Relaxed structures from a DFT study of H2S adsorbed on bare monoclinic ZrO2(001)

They can include metastable forms and reference structures, such as a clean host or a free molecule. Learned potentials proposed many of the starting structures, and made any amorphous part.

A slab (2 H, 64 O, 1 S and 32 Zr atoms), relaxed in r2SCAN+rVV10 with the first 24 atoms held:
99
Lattice="10.2553 0 0 0 10.4642 0 0 0 27" pbc="T T F"
O 4.068 3.734 5
O 9.196 3.734 5
O 4.068 8.966 5
O 9.196 8.966 5
O 1.314 1.067 5.239
O 6.441 1.067 5.239
O 1.314 6.299 5.239
O 6.441 6.299 5.239
Zr 2.827 5.001 5.897
Zr 7.954 5.001 5.897
Zr 2.827 10.233 5.897
Zr 7.954 10.233 5.897
Zr 0.121 2.426 6.085
Zr 5.249 2.426 6.085
Zr 0.121 7.658 6.085
Zr 5.249 7.658 6.085
O 1.55 3.726 6.686
O 6.678 3.726 6.686
O 1.55 8.959 6.686
O 6.678 8.959 6.686
O 3.697 1.302 6.989
O 8.825 1.302 6.989
O 3.697 6.534 6.989
O 8.825 6.534 6.989
O 3.952 3.991 7.612
O 9.082 3.99 7.611
O 3.953 9.22 7.612
O 9.08 9.223 7.613
O 0.931 1.582 7.968
O 6.059 1.583 7.969
O 0.931 6.814 7.971
O 6.056 6.817 7.971
Zr 2.49 2.839 8.503
Zr 7.62 2.839 8.504
Zr 2.49 8.073 8.507
Zr 7.617 8.073 8.504
Zr 4.814 0.233 8.808
Zr 9.937 0.239 8.811
Zr 4.809 5.469 8.812
Zr 9.938 5.467 8.811
O 1.227 4.179 9.343
O 6.364 4.191 9.332
O 1.23 9.418 9.338
O 6.361 9.416 9.341
O 3.273 1.327 9.728
O 8.4 1.332 9.732
O 3.266 6.559 9.739
O 8.399 6.564 9.733
O 3.615 3.897 10.243
O 8.749 3.902 10.243
O 3.613 9.123 10.246
O 8.739 9.133 10.247
O 5.654 1.041 10.643
O 0.531 1.055 10.645
O 0.524 6.279 10.649
O 5.648 6.276 10.652
Zr 2.081 4.997 11.167
Zr 7.206 4.996 11.164
Zr 2.082 10.233 11.164
Zr 7.204 10.227 11.174
Zr 4.397 2.391 11.472
Zr 9.539 2.406 11.482
Zr 4.387 7.617 11.492
Zr 9.52 7.629 11.477
O 5.968 3.636 11.99
O 0.843 3.657 12.033
O 0.813 8.902 12.01
O 5.944 8.883 12.015
O 2.934 1.246 12.363
O 8.07 1.251 12.366
O 2.921 6.462 12.385
O 8.044 6.487 12.371
O 3.206 3.925 12.984
O 8.327 3.938 12.963
O 3.185 9.161 12.966
O 8.309 9.171 12.987
O 0.214 1.538 13.321
O 5.335 1.514 13.295
O 5.311 6.741 13.325
O 0.189 6.761 13.305
Zr 1.653 2.834 13.926
Zr 6.783 2.806 13.87
Zr 6.756 8.036 13.893
Zr 1.615 8.072 13.89
Zr 4.069 0.215 14.064
Zr 9.185 0.246 14.078
Zr 4.023 5.454 14.114
Zr 9.161 5.48 14.075
O 0.394 4.181 14.741
O 5.635 4.188 14.717
O 5.571 9.398 14.749
O 0.424 9.419 14.754
O 2.812 1.44 14.978
O 7.945 1.505 14.984
O 7.932 6.745 14.994
O 2.819 6.828 14.982
S 2.892 4.039 16.467
H 4.194 3.92 16.79
H 2.801 5.34 16.81

A slab (2 H, 64 O, 1 S and 32 Zr atoms), relaxed in r2SCAN+rVV10 with the first 24 atoms held:
99
Lattice="10.2553 0 0 0 10.4642 0 0 0 27" pbc="T T F"
O 4.068 3.734 5
O 9.196 3.734 5
O 4.068 8.966 5
O 9.196 8.966 5
O 1.314 1.067 5.239
O 6.441 1.067 5.239
O 1.314 6.299 5.239
O 6.441 6.299 5.239
Zr 2.827 5.001 5.897
Zr 7.954 5.001 5.897
Zr 2.827 10.233 5.897
Zr 7.954 10.233 5.897
Zr 0.121 2.426 6.085
Zr 5.249 2.426 6.085
Zr 0.121 7.658 6.085
Zr 5.249 7.658 6.085
O 1.55 3.726 6.686
O 6.678 3.726 6.686
O 1.55 8.959 6.686
O 6.678 8.959 6.686
O 3.697 1.302 6.989
O 8.825 1.302 6.989
O 3.697 6.534 6.989
O 8.825 6.534 6.989
O 3.952 3.989 7.613
O 9.08 3.991 7.612
O 3.953 9.223 7.613
O 9.084 9.223 7.607
O 0.928 1.586 7.973
O 6.054 1.588 7.975
O 0.93 6.816 7.968
O 6.056 6.817 7.973
Zr 2.489 2.841 8.508
Zr 7.618 2.841 8.504
Zr 2.489 8.073 8.504
Zr 7.62 8.074 8.5
Zr 4.809 0.237 8.813
Zr 9.937 0.235 8.811
Zr 4.811 5.465 8.81
Zr 9.938 5.47 8.81
O 1.233 4.189 9.336
O 6.36 4.185 9.339
O 1.236 9.424 9.334
O 6.369 9.431 9.324
O 3.262 1.324 9.742
O 8.395 1.331 9.736
O 3.27 6.559 9.734
O 8.399 6.566 9.731
O 3.612 3.888 10.249
O 8.739 3.9 10.246
O 3.619 9.13 10.246
O 8.752 9.135 10.233
O 0.529 6.285 10.638
O 5.644 6.262 10.649
O 0.519 1.045 10.653
O 5.641 1.036 10.661
Zr 2.082 5.004 11.165
Zr 7.2 4.989 11.173
Zr 2.087 10.239 11.165
Zr 7.209 10.228 11.161
Zr 4.383 2.381 11.501
Zr 9.517 2.397 11.481
Zr 4.397 7.623 11.476
Zr 9.527 7.631 11.47
O 5.948 3.64 12.014
O 0.811 3.671 12.003
O 5.989 8.845 11.969
O 0.853 8.876 12
O 2.907 1.242 12.391
O 8.042 1.25 12.377
O 2.919 6.493 12.377
O 8.058 6.48 12.362
O 3.185 3.95 12.966
O 8.308 3.933 12.986
O 3.212 9.175 12.996
O 8.35 9.167 12.957
O 0.183 1.534 13.312
O 5.299 1.515 13.342
O 5.326 6.746 13.302
O 0.204 6.76 13.296
Zr 1.617 2.848 13.89
Zr 6.752 2.801 13.896
Zr 6.797 8.035 13.858
Zr 1.639 8.06 13.872
Zr 9.165 0.248 14.081
Zr 4.067 5.455 14.078
Zr 9.184 5.472 14.075
Zr 4.007 0.236 14.155
O 5.568 4.181 14.742
O 0.441 9.41 14.72
O 5.679 9.433 14.686
O 0.431 4.205 14.753
O 7.937 1.515 14.993
O 2.827 1.645 14.974
O 2.824 6.723 15.005
O 7.955 6.735 14.984
H 3.11 8.116 16.2
S 3.176 9.429 16.625
H 4.506 9.305 16.814

A slab (2 H, 64 O, 1 S and 32 Zr atoms), relaxed in r2SCAN+rVV10 with the first 24 atoms held:
99
Lattice="10.2553 0 0 0 10.4642 0 0 0 27" pbc="T T F"
O 4.068 3.734 5
O 9.196 3.734 5
O 4.068 8.966 5
O 9.196 8.966 5
O 1.314 1.067 5.239
O 6.441 1.067 5.239
O 1.314 6.299 5.239
O 6.441 6.299 5.239
Zr 2.827 5.001 5.897
Zr 7.954 5.001 5.897
Zr 2.827 10.233 5.897
Zr 7.954 10.233 5.897
Zr 0.121 2.426 6.085
Zr 5.249 2.426 6.085
Zr 0.121 7.658 6.085
Zr 5.249 7.658 6.085
O 1.55 3.726 6.686
O 6.678 3.726 6.686
O 1.55 8.959 6.686
O 6.678 8.959 6.686
O 3.697 1.302 6.989
O 8.825 1.302 6.989
O 3.697 6.534 6.989
O 8.825 6.534 6.989
O 3.954 3.985 7.608
O 9.082 3.993 7.608
O 3.951 9.226 7.613
O 9.087 9.22 7.605
O 0.932 1.578 7.975
O 6.05 1.589 7.981
O 0.928 6.816 7.968
O 6.062 6.813 7.966
Zr 2.494 2.836 8.508
Zr 7.62 2.838 8.497
Zr 2.488 8.072 8.503
Zr 7.629 8.064 8.5
Zr 4.806 0.235 8.822
Zr 9.943 0.226 8.814
Zr 4.821 5.459 8.801
Zr 9.933 5.473 8.811
O 1.23 4.186 9.329
O 6.366 4.181 9.337
O 6.375 9.429 9.317
O 1.223 9.404 9.355
O 8.395 1.327 9.733
O 3.271 6.546 9.716
O 8.399 6.556 9.73
O 3.251 1.315 9.759
O 3.614 3.868 10.239
O 8.735 3.895 10.234
O 3.614 9.123 10.235
O 8.768 9.129 10.229
O 0.54 6.297 10.647
O 5.657 6.263 10.635
O 0.517 1.046 10.66
O 5.625 1.02 10.679
Zr 2.101 5.008 11.135
Zr 7.21 10.213 11.149
Zr 7.199 4.989 11.167
Zr 2.094 10.242 11.178
Zr 4.364 2.362 11.533
Zr 9.484 2.386 11.463
Zr 4.396 7.617 11.462
Zr 9.586 7.668 11.5
O 0.772 3.703 12
O 5.921 3.656 12.013
O 5.983 8.844 11.958
O 0.881 8.908 12.075
O 2.963 6.444 12.333
O 2.891 1.213 12.448
O 8.01 1.257 12.364
O 8.08 6.503 12.361
O 3.163 3.906 12.933
O 8.344 9.166 12.91
O 8.297 3.95 12.96
O 3.271 9.104 12.969
O 0.148 1.554 13.307
O 5.341 6.745 13.293
O 5.279 1.528 13.376
O 0.22 6.807 13.362
Zr 1.537 2.91 13.809
Zr 6.862 7.958 13.804
Zr 6.732 2.82 13.902
Zr 4.06 5.43 14.036
Zr 1.667 8.124 14.031
Zr 4.159 0.037 14.147
Zr 9.11 0.262 14.072
Zr 9.195 5.484 14.052
O 5.77 9.413 14.648
O 0.28 9.438 14.727
O 0.404 4.179 14.756
O 5.553 4.17 14.762
O 2.759 6.559 14.943
O 7.904 1.548 15.001
O 2.84 1.697 15.037
O 7.953 6.696 14.985
H 2.72 1.584 15.987
S 2.918 9.393 16.172
H 3.902 8.507 16.389

A slab (2 H, 64 O, 1 S and 32 Zr atoms), relaxed in r2SCAN+rVV10 with the first 24 atoms held:
99
Lattice="10.2553 0 0 0 10.4642 0 0 0 27" pbc="T T F"
O 4.068 3.734 5
O 9.196 3.734 5
O 4.068 8.966 5
O 9.196 8.966 5
O 1.314 1.067 5.239
O 6.441 1.067 5.239
O 1.314 6.299 5.239
O 6.441 6.299 5.239
Zr 2.827 5.001 5.897
Zr 7.954 5.001 5.897
Zr 2.827 10.233 5.897
Zr 7.954 10.233 5.897
Zr 0.121 2.426 6.085
Zr 5.249 2.426 6.085
Zr 0.121 7.658 6.085
Zr 5.249 7.658 6.085
O 1.55 3.726 6.686
O 6.678 3.726 6.686
O 1.55 8.959 6.686
O 6.678 8.959 6.686
O 3.697 1.302 6.989
O 8.825 1.302 6.989
O 3.697 6.534 6.989
O 8.825 6.534 6.989
O 3.953 3.988 7.583
O 9.076 3.989 7.623
O 3.959 9.214 7.582
O 9.076 9.226 7.614
O 6.079 1.554 7.935
O 0.946 1.556 7.952
O 0.95 6.771 7.953
O 6.068 6.794 7.963
Zr 2.497 2.826 8.491
Zr 7.627 2.813 8.514
Zr 2.499 8.055 8.488
Zr 7.618 8.062 8.504
Zr 4.841 0.209 8.789
Zr 9.934 0.244 8.813
Zr 4.822 5.439 8.807
Zr 9.94 5.464 8.824
O 1.159 4.092 9.416
O 6.345 4.137 9.389
O 1.184 9.361 9.358
O 6.344 9.369 9.396
O 3.283 1.281 9.709
O 8.415 1.309 9.702
O 3.266 6.512 9.731
O 8.418 6.564 9.725
O 3.62 3.853 10.135
O 3.62 9.072 10.146
O 8.724 9.145 10.236
O 8.738 3.912 10.259
O 5.739 1.112 10.563
O 0.609 1.161 10.644
O 5.687 6.308 10.63
O 0.581 6.376 10.634
Zr 2.126 4.995 11.129
Zr 2.134 10.23 11.093
Zr 7.185 4.984 11.177
Zr 7.197 10.263 11.181
Zr 4.37 2.332 11.46
Zr 9.685 2.528 11.539
Zr 4.358 7.582 11.493
Zr 9.546 7.681 11.457
O 5.741 3.836 12.146
O 5.737 9.086 12.142
O 0.664 9.16 12.129
O 3.154 0.976 12.329
O 8.165 1.332 12.306
O 0.653 4.077 12.272
O 8.041 6.558 12.319
O 3.03 6.302 12.39
O 3.135 3.65 12.654
O 3.123 8.96 12.699
O 8.224 3.976 12.91
O 8.271 9.218 12.9
O 5.463 1.382 13.232
O 0.301 1.757 13.386
O 5.326 6.735 13.357
O 0.206 6.88 13.369
Zr 4.401 4.929 13.773
Zr 4.368 10.217 13.849
Zr 6.89 2.636 13.856
Zr 6.856 7.956 13.855
Zr 1.478 8.355 13.87
Zr 9.266 0.336 13.962
Zr 9.127 5.514 14.022
Zr 1.565 3.396 14.136
O 5.783 3.934 14.829
O 5.87 9.374 14.806
O 0.293 9.527 14.845
O 2.84 4.758 14.924
O 8.027 1.433 14.985
O 0.038 4.289 15.011
O 7.93 6.718 14.999
O 3.072 8.911 15.153
S 2.99 1.5 15.488
H 3.966 2.37 15.815
H 2.946 9.17 16.072

A slab (2 H, 64 O, 1 S and 32 Zr atoms), relaxed in r2SCAN+rVV10 with the first 24 atoms held:
99
Lattice="10.2553 0 0 0 10.4642 0 0 0 27" pbc="T T F"
O 4.068 3.734 5
O 9.196 3.734 5
O 4.068 8.966 5
O 9.196 8.966 5
O 1.314 1.067 5.239
O 6.441 1.067 5.239
O 1.314 6.299 5.239
O 6.441 6.299 5.239
Zr 2.827 5.001 5.897
Zr 7.954 5.001 5.897
Zr 2.827 10.233 5.897
Zr 7.954 10.233 5.897
Zr 0.121 2.426 6.085
Zr 5.249 2.426 6.085
Zr 0.121 7.658 6.085
Zr 5.249 7.658 6.085
O 1.55 3.726 6.686
O 6.678 3.726 6.686
O 1.55 8.959 6.686
O 6.678 8.959 6.686
O 3.697 1.302 6.989
O 8.825 1.302 6.989
O 3.697 6.534 6.989
O 8.825 6.534 6.989
O 3.96 3.986 7.61
O 9.083 3.994 7.591
O 3.953 9.226 7.611
O 9.081 9.217 7.609
O 0.93 1.582 7.964
O 6.061 1.576 7.965
O 0.926 6.823 7.973
O 6.057 6.807 7.986
Zr 2.5 2.827 8.501
Zr 7.63 2.829 8.488
Zr 2.494 8.067 8.501
Zr 7.617 8.075 8.509
Zr 4.803 0.244 8.81
Zr 9.952 0.222 8.809
Zr 4.816 5.45 8.825
Zr 9.93 5.47 8.806
O 1.261 4.217 9.302
O 1.239 9.402 9.349
O 6.346 9.417 9.349
O 6.338 4.136 9.374
O 3.258 1.304 9.717
O 8.405 1.319 9.726
O 3.268 6.549 9.741
O 8.383 6.558 9.741
O 3.646 3.889 10.238
O 8.759 3.895 10.169
O 3.616 9.114 10.242
O 8.723 9.121 10.236
O 0.543 1.04 10.618
O 5.662 1.073 10.655
O 5.63 6.249 10.689
O 0.505 6.274 10.662
Zr 2.091 4.995 11.129
Zr 7.224 4.963 11.168
Zr 7.193 10.217 11.162
Zr 2.102 10.264 11.16
Zr 9.539 2.41 11.426
Zr 4.483 2.46 11.535
Zr 4.381 7.627 11.48
Zr 9.489 7.611 11.505
O 0.906 3.579 11.897
O 5.915 8.88 12.012
O 0.726 9.006 12.033
O 6.006 3.703 12.174
O 2.988 1.301 12.352
O 8.041 1.276 12.36
O 8.005 6.435 12.391
O 2.819 6.559 12.378
O 8.48 3.867 12.806
O 3.201 4.01 12.933
O 8.283 9.135 12.924
O 3.153 9.217 12.947
O 0.21 1.531 13.269
O 0.115 6.83 13.328
O 5.407 1.536 13.36
O 5.232 6.728 13.401
Zr 1.681 2.81 13.811
Zr 7.085 2.635 13.902
Zr 6.728 8.038 13.911
Zr 1.545 8.129 13.855
Zr 9.287 0.114 13.999
Zr 4.098 0.245 14.065
Zr 9.116 5.41 14.11
Zr 3.756 5.652 14.099
O 0.626 4.28 14.586
O 0.454 9.444 14.836
O 5.522 9.389 14.756
O 7.981 1.196 14.971
O 2.853 1.519 14.966
O 2.647 6.914 15.042
O 7.95 6.862 14.964
O 7.953 4.049 15.272
H 4.104 2.962 15.577
S 5.094 3.896 15.577
H 7.536 4.264 16.11

A slab (64 O and 32 Zr atoms), relaxed in r2SCAN+rVV10 with the first 24 atoms held:
96
Lattice="10.2553 0 0 0 10.4642 0 0 0 27" pbc="T T F"
O 4.068 3.734 5
O 9.196 3.734 5
O 4.068 8.966 5
O 9.196 8.966 5
O 1.314 1.067 5.239
O 6.441 1.067 5.239
O 1.314 6.299 5.239
O 6.441 6.299 5.239
Zr 2.827 5.001 5.897
Zr 7.954 5.001 5.897
Zr 2.827 10.233 5.897
Zr 7.954 10.233 5.897
Zr 0.121 2.426 6.085
Zr 5.249 2.426 6.085
Zr 0.121 7.658 6.085
Zr 5.249 7.658 6.085
O 1.55 3.726 6.686
O 6.678 3.726 6.686
O 1.55 8.959 6.686
O 6.678 8.959 6.686
O 3.697 1.302 6.989
O 8.825 1.302 6.989
O 3.697 6.534 6.989
O 8.825 6.534 6.989
O 3.958 3.984 7.571
O 9.078 3.992 7.616
O 3.958 9.216 7.571
O 9.079 9.224 7.616
O 0.952 1.539 7.949
O 0.952 6.771 7.949
O 6.071 1.558 7.952
O 6.071 6.79 7.952
Zr 2.503 2.82 8.483
Zr 7.628 2.813 8.506
Zr 7.628 8.045 8.506
Zr 2.503 8.052 8.483
Zr 4.837 0.194 8.801
Zr 9.934 0.238 8.821
Zr 4.837 5.426 8.801
Zr 9.934 5.471 8.821
O 1.157 4.091 9.402
O 6.359 4.134 9.392
O 1.157 9.323 9.402
O 6.359 9.366 9.392
O 3.271 1.27 9.722
O 8.408 1.304 9.705
O 3.271 6.503 9.722
O 8.408 6.536 9.705
O 3.633 3.843 10.105
O 3.633 9.075 10.106
O 8.747 3.91 10.242
O 8.746 9.142 10.242
O 5.713 1.081 10.603
O 0.603 1.188 10.641
O 5.713 6.313 10.603
O 0.603 6.42 10.641
Zr 2.137 4.992 11.091
Zr 2.137 10.224 11.091
Zr 7.211 5.018 11.168
Zr 7.211 10.25 11.168
Zr 4.349 2.324 11.473
Zr 9.646 2.529 11.518
Zr 4.349 7.556 11.473
Zr 9.646 7.761 11.518
O 5.708 3.851 12.133
O 5.708 9.083 12.133
O 8.115 1.376 12.289
O 0.595 4.15 12.267
O 8.115 6.609 12.289
O 0.595 9.382 12.267
O 3.119 0.955 12.362
O 3.119 6.186 12.363
O 3.06 3.613 12.586
O 3.06 8.844 12.587
O 8.216 4.032 12.888
O 8.216 9.264 12.888
O 5.338 1.483 13.34
O 5.338 6.715 13.34
O 0.284 1.789 13.413
O 0.284 7.021 13.413
Zr 4.396 4.886 13.73
Zr 4.396 10.118 13.73
Zr 6.858 2.704 13.852
Zr 6.858 7.936 13.852
Zr 9.181 0.371 13.973
Zr 1.462 3.433 14.03
Zr 9.181 5.604 13.972
Zr 1.462 8.666 14.03
O 5.862 4.072 14.807
O 5.862 9.303 14.806
O 7.973 1.5 14.985
O 0.06 4.366 14.994
O 2.912 4.477 14.951
O 7.973 6.733 14.985
O 0.059 9.598 14.994
O 2.911 9.713 14.951
